Relaxed structures from a DFT study of gaseous Sb(SiH3)2; name: bis(silyl)antimony

They can include metastable forms and fragments. An ion may have rearranged or come apart. Learned potentials proposed many of the starting structures.

The neutral form of Sb(SiH3)2 (6 H, 1 Sb and 2 Si atoms, doublet), relaxed in ωB97X-D3(BJ):
9
pbc="F F F"
Sb -1.759 -0.314 -0.638
Si -0.391 1.676 0.104
H 0.343 1.361 1.357
H 0.602 2.007 -0.949
H -1.252 2.862 0.339
Si 0.299 -1.693 -0.137
H 1.512 -1.027 -0.678
H 0.453 -1.824 1.333
H 0.193 -3.049 -0.73

The cation of Sb(SiH3)2 (6 H, 1 Sb and 2 Si atoms, charge +1, singlet), relaxed in ωB97X-D3(BJ):
9
pbc="F F F"
Sb -1.685 -0.298 -0.614
Si -0.334 1.744 0.119
H 0.627 1.314 1.152
H 0.315 1.979 -1.196
H -1.237 2.833 0.526
Si 0.364 -1.739 -0.108
H 1.571 -0.925 -0.348
H 0.076 -1.911 1.339
H 0.303 -2.997 -0.87

The anion of Sb(SiH3)2 (6 H, 1 Sb and 2 Si atoms, charge -1, singlet), relaxed in ωB97X-D3(BJ):
9
pbc="F F F"
Sb -1.561 1.03 0.276
Si -0.996 -1.391 0.171
H -2.212 -2.248 0.372
H -0.021 -1.896 1.195
H -0.413 -1.885 -1.122
Si 0.848 1.489 -0.144
H 1.818 0.954 0.87
H 1.408 0.983 -1.443
H 1.13 2.963 -0.175
